Relaxed structures from a DFT study of Mn on Ga's site at the As core of the 90° Shockley partial in GaAs (F-43m)

They can include metastable forms and reference structures, such as a clean host or a free molecule. Learned potentials proposed many of the starting structures, and made any amorphous part.

The defect in the dipole's cell (As288Ga287Mn, net moment 4 μB), relaxed in r2SCAN:
576
Lattice="19.6274 -19.6999 0.0151 21.968 19.6999 -0.0305 0 0 16.0337" pbc="T T T"
Ga 22.721 -15.99 0.009
As 15.676 -13.532 0.009
As 22.623 -13.535 0.007
Ga 17.996 -12.71 0.01
As 17.966 -10.252 0.008
As 10.986 -10.241 0.021
Ga 20.285 -9.437 0.006
As 20.317 -6.982 0.006
As 27.202 -6.985 0.001
Ga 22.633 -6.16 0.003
Ga 29.503 -6.183 0.019
Ga 8.597 -6.119 0.016
Ga 15.703 -6.14 0.001
As 8.505 -3.659 0.017
As 15.828 -3.684 -0.003
As 22.743 -3.711 0.002
As 29.545 -3.73 0.011
Ga 3.81 -2.866 0.011
Ga 18.188 -2.871 0.002
Ga 25.047 -2.858 -0.004
As 18.525 -0.427 0.002
Ga 1.107 0.421 0.015
As 35.438 2.827 0.002
As 21.151 2.867 -0.002
As 14.357 2.999 -0.006
Ga 16.646 3.748 -0.001
Ga 23.491 3.698 -0.003
Ga 37.748 3.71 -0.014
As 30.618 6.132 0.03
As 16.714 6.183 0.006
As 23.59 6.158 -0.001
Ga 19.01 6.988 -0.002
Ga 25.92 6.978 0.003
Ga 32.944 6.972 -0.001
As 12.134 9.41 -0.012
As 19.026 9.435 0.002
As 25.949 9.441 -0.002
Ga 14.431 10.205 0.026
Ga 21.324 10.263 -0.006
Ga 28.274 10.261 0.009
As 21.282 12.719 -0.011
As 28.247 12.728 -0.007
Ga 16.686 13.464 -0.011
Ga 23.584 13.544 -0.014
As 23.473 16.001 -0.024
Ga 18.846 16.799 -0.022
As 3.455 -0.414 0.069
Ga 7.901 0.414 0.063
Ga 30.565 3.652 0.087
As 14.403 12.643 0.067
Ga 31.856 -3.013 0.208
Ga 13.893 0.617 0.258
As 32.41 -0.623 0.714
Ga 11.633 0.614 1.318
As 34.709 -0.617 1.733
Ga 12.177 -6.055 1.945
As 12.237 -3.57 1.857
As 28.757 -0.456 1.931
Ga 24.312 0.406 1.917
As 10.969 2.933 1.899
Ga 8.703 7.015 1.947
As 16.98 -16.815 2.008
Ga 19.283 -15.982 2.013
As 19.169 -13.531 2.011
As 26.045 -13.502 1.989
Ga 14.466 -12.746 2.016
Ga 21.474 -12.71 2.009
As 14.465 -10.262 2.009
As 21.439 -10.257 2.007
As 28.306 -10.256 1.99
Ga 30.616 -9.504 2
Ga 9.817 -9.389 2.029
Ga 16.799 -9.435 2.015
Ga 23.742 -9.428 2.007
As 30.603 -7.079 2.005
As 16.838 -6.967 2.02
As 23.771 -6.979 2.005
As 9.828 -6.896 2.016
Ga 19.175 -6.154 2.013
Ga 26.076 -6.162 2.002
As 5.023 -3.669 2.024
As 19.3 -3.695 2.019
As 26.167 -3.712 1.991
Ga 35.097 -3.034 2.002
Ga 21.637 -2.86 2.004
Ga 28.471 -2.894 2.024
Ga 14.678 -2.817 1.982
As 21.951 -0.413 1.996
Ga 17.492 0.418 2.028
Ga 39.275 0.433 1.968
As 4.237 2.876 1.998
As 17.72 2.871 2.005
As 24.654 2.861 1.986
Ga 34.134 3.567 2.006
Ga 20.03 3.696 2.003
Ga 27.036 3.683 1.976
Ga 6.489 3.76 1.961
Ga 13.214 3.821 1.974
As 34.099 6.073 1.993
As 13.272 6.237 2.003
As 20.134 6.152 2.003
As 27.087 6.154 2.01
Ga 29.436 6.949 2.038
Ga 15.579 6.983 2.01
Ga 22.445 6.983 2.002
As 15.583 9.417 2.024
As 22.475 9.444 2
As 29.463 9.438 2.015
Ga 17.874 10.239 2.007
Ga 24.789 10.273 2.001
As 17.833 12.686 2.004
As 24.761 12.735 1.994
Ga 20.117 13.523 1.994
Ga 27.079 13.568 2
As 20.005 15.977 1.981
Ga 22.284 16.817 1.978
As 21.965 19.274 1.981
Ga 32.887 -6.298 2.112
Ga 7.343 -2.798 2.062
As 15.193 -0.403 2.063
Ga 4.641 0.43 2.061
As 31.697 2.764 2.127
As 32.846 -3.869 2.233
As 7.028 -0.343 2.2
Ga 30.989 0.383 2.446
As 11.757 -0.365 3.653
Ga 11.18 -2.759 3.916
As 38.076 -0.429 3.909
Ga 27.656 0.386 3.895
Ga 35.687 0.414 3.868
Ga 9.858 3.808 3.929
As 9.847 6.236 3.944
As 20.438 -16.821 4.016
Ga 22.727 -15.988 4.018
As 15.675 -13.543 4.014
As 22.617 -13.54 4.014
Ga 17.997 -12.717 4.014
Ga 24.907 -12.717 4.008
As 10.98 -10.263 4.026
As 17.971 -10.259 4.013
As 24.865 -10.274 4.009
Ga 27.16 -9.475 3.999
Ga 13.302 -9.391 4.005
Ga 20.29 -9.439 4.011
As 20.328 -6.983 4.011
As 27.158 -7.045 4.005
As 13.322 -6.901 3.984
Ga 29.468 -6.335 4.013
Ga 22.642 -6.151 4.007
Ga 15.679 -6.113 4.021
Ga 8.671 -6.008 4.027
As 29.455 -3.926 3.999
As 36.235 -3.768 4.024
As 22.76 -3.698 4.004
As 15.774 -3.646 4.032
As 8.695 -3.497 4.03
Ga 3.785 -2.879 4.017
Ga 18.157 -2.853 4.019
Ga 25.078 -2.872 3.992
As 3.448 -0.422 4.017
As 25.341 -0.421 3.971
Ga 1.127 0.426 3.994
Ga 20.859 0.42 4.024
As 28.146 2.823 4.021
As 14.291 2.875 3.961
As 21.16 2.87 4.004
As 35.412 2.857 3.989
As 7.574 2.997 3.988
Ga 16.589 3.686 4.003
Ga 23.502 3.695 3.986
Ga 37.748 3.699 3.975
As 16.686 6.139 4.012
As 23.6 6.162 4.001
Ga 32.936 6.941 4.005
Ga 12.139 7.019 4.004
Ga 18.988 6.96 4.005
Ga 25.928 6.996 4.004
As 12.13 9.444 4.008
As 19.015 9.412 4.006
As 25.968 9.466 4.004
Ga 14.44 10.194 4.036
Ga 21.313 10.249 4.004
Ga 28.3 10.302 4.01
As 21.274 12.706 3.998
As 28.305 12.788 3.999
Ga 16.688 13.482 4.015
Ga 23.574 13.533 3.995
As 23.456 15.988 3.985
Ga 18.849 16.819 3.976
As 18.506 -0.409 4.075
Ga 14.058 0.408 4.054
Ga 30.564 3.602 4.124
As 30.595 6.094 4.069
As 14.423 12.621 4.073
Ga 31.66 -3.042 4.241
Ga 8.06 0.61 4.275
As 31.151 -0.638 4.775
Ga 10.314 0.607 5.338
As 28.853 -0.625 5.768
As 34.781 -0.481 5.919
Ga 39.247 0.421 5.923
As 10.943 2.926 5.91
As 16.958 -16.823 6.013
Ga 19.269 -15.993 6.018
As 19.159 -13.539 6.021
As 26.044 -13.501 6.025
Ga 14.505 -12.703 6.018
Ga 21.467 -12.719 6.02
As 21.431 -10.265 6.018
As 28.31 -10.259 6.003
As 14.484 -10.235 6.006
Ga 30.613 -9.486 6.031
Ga 9.816 -9.398 6.029
Ga 16.815 -9.424 6.015
Ga 23.733 -9.44 6.011
As 30.606 -7.06 6.038
As 16.854 -6.964 6.011
As 23.756 -6.992 6.014
As 9.827 -6.904 6.028
Ga 19.188 -6.151 6.014
Ga 26.062 -6.199 6.011
Ga 12.172 -6.058 6.008
As 26.127 -3.755 6.01
As 4.999 -3.698 6.014
As 19.315 -3.696 6.011
As 12.226 -3.568 6.005
Ga 28.429 -3.029 5.984
Ga 21.654 -2.864 6.01
Ga 35.078 -2.945 6.012
Ga 7.309 -2.82 6.014
As 21.979 -0.417 6.018
Ga 4.476 0.427 6.048
Ga 24.307 0.434 5.995
As 4.233 2.884 6.01
As 17.7 2.865 6.013
As 24.623 2.881 6.008
Ga 13.235 3.719 5.972
Ga 20.023 3.687 6.005
Ga 26.983 3.695 5.996
Ga 34.23 3.686 6.034
Ga 6.497 3.762 6.018
As 20.127 6.146 6.01
As 13.259 6.164 5.992
As 27.077 6.16 6.014
As 34.153 6.151 6.009
Ga 8.709 7.006 5.966
Ga 15.56 6.958 6.017
Ga 22.441 6.972 6.004
Ga 29.42 6.969 6.045
As 15.578 9.398 6.035
As 22.472 9.433 6.007
As 29.456 9.449 6.021
Ga 17.872 10.219 6.01
Ga 24.785 10.26 6.007
As 17.841 12.665 6.006
As 24.751 12.72 6
Ga 20.118 13.528 5.999
Ga 27.067 13.546 5.997
As 20.006 15.987 5.984
Ga 22.287 16.827 5.986
As 21.975 19.286 5.961
Ga 32.901 -6.294 6.088
Ga 14.638 -2.789 6.058
As 6.764 -0.405 6.097
Ga 17.327 0.422 6.073
As 31.908 2.82 6.147
As 32.869 -3.862 6.162
As 14.929 -0.338 6.199
Ga 32.55 0.435 6.453
As 10.194 -0.392 7.657
Ga 10.82 -2.786 7.916
As 25.505 -0.419 7.942
Ga 27.906 0.416 7.889
Ga 35.93 0.388 7.878
Ga 9.872 3.776 7.929
As 20.431 -16.822 8.024
Ga 22.721 -15.99 8.026
As 15.678 -13.531 8.026
As 22.623 -13.536 8.024
Ga 17.999 -12.708 8.027
Ga 24.905 -12.675 8.017
As 10.98 -10.254 8.037
As 17.969 -10.248 8.025
As 24.879 -10.234 8.017
Ga 13.312 -9.418 8.015
Ga 20.289 -9.431 8.023
Ga 27.184 -9.435 8.007
As 20.326 -6.973 8.023
As 27.203 -6.99 8.017
As 13.353 -6.944 7.992
Ga 29.508 -6.205 8.035
Ga 8.596 -6.121 8.033
Ga 15.703 -6.142 8.018
Ga 22.645 -6.149 8.02
As 29.563 -3.751 8.026
As 36.231 -3.797 7.997
As 8.504 -3.66 8.034
As 15.829 -3.685 8.015
As 22.766 -3.69 8.019
Ga 3.809 -2.866 8.028
Ga 18.191 -2.87 8.02
Ga 25.089 -2.861 8.012
As 18.53 -0.425 8.02
As 38.229 -0.437 7.962
Ga 1.107 0.421 8.031
Ga 20.859 0.421 8.007
As 35.444 2.825 8.018
As 7.626 2.886 8
As 21.147 2.87 8.015
As 28.184 2.858 7.984
As 14.357 2.999 8.011
Ga 16.646 3.75 8.016
Ga 23.483 3.703 8.013
Ga 37.753 3.711 8.002
As 30.6 6.105 8.045
As 9.841 6.207 7.964
As 16.712 6.184 8.023
As 23.586 6.161 8.016
Ga 12.141 6.978 7.995
Ga 19.008 6.989 8.015
Ga 25.917 6.973 8.02
Ga 32.936 6.955 8.015
As 12.137 9.405 8.004
As 19.025 9.436 8.019
As 25.948 9.438 8.016
Ga 14.434 10.199 8.04
Ga 21.323 10.262 8.011
Ga 28.273 10.258 8.026
As 21.281 12.719 8.006
As 28.247 12.726 8.01
Ga 16.69 13.461 8.004
Ga 23.582 13.546 8.003
As 23.472 16.002 7.993
Ga 18.85 16.798 7.992
As 3.454 -0.413 8.086
Ga 7.901 0.414 8.081
Ga 30.586 3.617 8.096
As 14.409 12.635 8.078
Ga 31.874 -3.024 8.221
Ga 13.892 0.618 8.274
As 32.439 -0.635 8.722
Ga 11.631 0.614 9.337
As 34.727 -0.621 9.755
As 12.236 -3.572 9.873
As 28.793 -0.476 9.949
As 10.968 2.934 9.916
As 16.982 -16.815 10.026
Ga 19.285 -15.982 10.03
As 19.17 -13.53 10.028
As 26.045 -13.503 10.006
Ga 14.468 -12.746 10.032
Ga 21.474 -12.71 10.026
As 14.466 -10.262 10.026
As 21.44 -10.256 10.024
As 28.307 -10.258 10.007
Ga 30.618 -9.513 10.017
Ga 9.815 -9.394 10.046
Ga 16.8 -9.433 10.031
Ga 23.742 -9.428 10.024
As 30.61 -7.09 10.021
As 16.841 -6.965 10.036
As 23.772 -6.978 10.024
As 9.827 -6.9 10.033
Ga 19.179 -6.152 10.03
Ga 26.078 -6.169 10.019
Ga 12.175 -6.057 9.962
As 5.022 -3.67 10.041
As 19.307 -3.692 10.035
As 26.17 -3.714 10.018
Ga 35.111 -3.04 10.018
Ga 21.648 -2.858 10.023
Ga 28.479 -2.933 10.028
Ga 14.676 -2.818 9.997
As 21.977 -0.41 10.006
Ga 17.49 0.419 10.043
Ga 24.343 0.423 9.967
Ga 39.274 0.433 9.984
As 4.236 2.875 10.015
As 17.72 2.872 10.022
As 24.643 2.871 10.009
Ga 34.148 3.57 10.022
Ga 20.029 3.699 10.023
Ga 27.019 3.663 10.027
Ga 6.489 3.76 9.978
Ga 13.214 3.821 9.991
As 27.089 6.137 10.019
As 34.1 6.073 10.011
As 13.272 6.237 10.021
As 20.132 6.154 10.02
Ga 8.703 7.013 9.965
Ga 15.579 6.982 10.028
Ga 22.443 6.983 10.023
As 15.583 9.417 10.042
As 22.474 9.443 10.018
As 29.462 9.43 10.03
Ga 17.873 10.238 10.024
Ga 24.787 10.274 10.016
As 17.833 12.686 10.022
As 24.76 12.735 10.01
Ga 20.117 13.523 10.011
Ga 27.078 13.568 10.016
As 20.005 15.977 9.998
Ga 22.284 16.817 9.995
As 21.965 19.275 9.998
Ga 32.896 -6.315 10.123
Ga 7.343 -2.799 10.078
As 15.191 -0.403 10.079
Ga 4.641 0.43 10.078
As 31.705 2.774 10.148
Ga 29.436 6.939 10.059
As 32.866 -3.889 10.236
As 7.028 -0.344 10.218
Ga 31.042 0.392 10.435
As 11.758 -0.365 11.67
Ga 11.179 -2.759 11.932
As 38.079 -0.43 11.927
Ga 27.68 0.372 11.935
Ga 35.692 0.413 11.894
Ga 9.858 3.808 11.947
As 20.438 -16.821 12.033
Ga 22.727 -15.988 12.035
As 15.675 -13.542 12.031
As 22.617 -13.54 12.03
Ga 17.997 -12.717 12.03
Ga 24.908 -12.716 12.025
As 10.98 -10.264 12.043
As 17.972 -10.258 12.03
As 24.866 -10.273 12.025
Ga 27.161 -9.473 12.016
Ga 13.302 -9.391 12.022
Ga 20.291 -9.438 12.029
As 20.33 -6.982 12.028
As 27.16 -7.042 12.024
As 13.322 -6.901 12.001
Ga 29.473 -6.339 12.024
Ga 15.679 -6.113 12.037
Ga 22.644 -6.15 12.027
Ga 8.671 -6.008 12.043
As 29.469 -3.931 12.01
As 36.236 -3.77 12.046
As 22.765 -3.696 12.024
As 15.774 -3.645 12.046
As 8.695 -3.498 12.046
Ga 3.784 -2.879 12.034
Ga 18.157 -2.853 12.033
Ga 25.084 -2.871 12.025
As 3.447 -0.422 12.034
As 25.36 -0.421 12.011
Ga 1.126 0.426 12.011
Ga 20.863 0.421 12.034
As 14.291 2.876 11.978
As 21.162 2.87 12.022
As 35.413 2.857 12.01
As 7.574 2.997 12.006
Ga 16.589 3.687 12.021
Ga 23.505 3.693 12.029
Ga 37.749 3.699 11.993
As 16.686 6.14 12.031
As 9.847 6.236 11.962
As 23.601 6.16 12.02
Ga 32.936 6.939 12.025
Ga 12.139 7.019 12.023
Ga 18.988 6.96 12.025
Ga 25.929 6.993 12.018
As 12.13 9.443 12.028
As 19.014 9.413 12.024
As 25.969 9.464 12.015
Ga 21.312 10.249 12.022
Ga 28.301 10.301 12.025
As 21.273 12.706 12.016
As 28.305 12.787 12.014
Ga 16.688 13.48 12.034
Ga 23.573 13.533 12.012
As 23.455 15.988 12.002
Ga 18.85 16.817 11.995
As 18.508 -0.408 12.084
Ga 14.058 0.408 12.071
As 28.146 2.817 12.054
As 30.595 6.092 12.09
Ga 14.441 10.193 12.055
As 14.423 12.62 12.094
Ga 31.685 -3.063 12.233
Ga 30.559 3.599 12.15
Ga 8.06 0.61 12.292
As 31.206 -0.661 12.717
Ga 10.314 0.606 13.356
As 28.966 -0.61 13.748
As 34.783 -0.48 13.944
Ga 39.246 0.421 13.943
As 10.943 2.927 13.927
As 16.957 -16.823 14.032
Ga 19.268 -15.993 14.035
As 19.159 -13.539 14.038
As 26.044 -13.5 14.042
Ga 14.503 -12.705 14.034
Ga 21.467 -12.718 14.037
As 21.433 -10.264 14.035
As 28.309 -10.257 14.021
As 14.483 -10.235 14.023
Ga 30.611 -9.479 14.049
Ga 9.817 -9.394 14.046
Ga 16.814 -9.425 14.031
Ga 23.735 -9.436 14.028
As 16.852 -6.965 14.027
As 23.762 -6.988 14.032
As 9.828 -6.901 14.044
Ga 19.185 -6.153 14.03
Ga 26.068 -6.183 14.029
Ga 12.173 -6.056 14.024
As 5 -3.698 14.03
As 19.309 -3.699 14.025
As 26.14 -3.74 14.037
As 12.226 -3.567 14.021
Ga 28.444 -2.988 13.979
Ga 21.646 -2.865 14.028
Ga 35.075 -2.944 14.032
Ga 7.309 -2.82 14.03
As 21.966 -0.42 14.027
As 4.233 2.884 14.027
As 17.701 2.864 14.029
As 24.641 2.868 14.035
Ga 13.235 3.72 13.99
Ga 20.024 3.685 14.025
Ga 6.497 3.763 14.035
As 20.129 6.145 14.027
As 13.259 6.165 14.01
As 27.078 6.172 14.025
As 34.152 6.15 14.028
Ga 8.708 7.008 13.983
Ga 15.559 6.96 14.036
Ga 22.444 6.972 14.024
As 22.472 9.433 14.023
As 29.458 9.454 14.037
Ga 17.871 10.22 14.028
Ga 24.787 10.258 14.021
As 17.84 12.666 14.026
As 24.752 12.719 14.015
Ga 20.117 13.528 14.018
Ga 27.068 13.545 14.013
As 20.005 15.987 14.004
Ga 22.286 16.826 14.005
As 21.975 19.286 13.979
As 30.603 -7.052 14.058
Ga 32.898 -6.289 14.108
Ga 14.639 -2.788 14.074
As 6.764 -0.405 14.113
Ga 4.476 0.427 14.064
Ga 17.328 0.422 14.087
Ga 24.298 0.413 14.05
Ga 27.008 3.707 14.056
Ga 34.219 3.683 14.052
Ga 29.422 6.975 14.066
As 15.577 9.4 14.056
As 32.864 -3.859 14.184
As 14.931 -0.338 14.214
As 31.896 2.822 14.172
Ga 32.541 0.433 14.452
As 10.193 -0.392 15.673
Mn 27.872 0.413 15.823
Ga 10.821 -2.785 15.933
Ga 35.927 0.392 15.9
Ga 9.872 3.777 15.946
As 20.431 -16.822 16.041
Ga 24.905 -12.674 16.034
As 24.879 -10.233 16.034
Ga 13.316 -9.412 16.032
Ga 27.183 -9.43 16.024
As 13.355 -6.939 16.008
As 36.226 -3.795 16.019
As 25.474 -0.46 15.979
As 38.226 -0.436 15.982
Ga 20.852 0.419 16.02
As 7.627 2.887 16.017
As 28.218 2.881 16.015
As 9.841 6.208 15.981
Ga 12.14 6.982 16.012
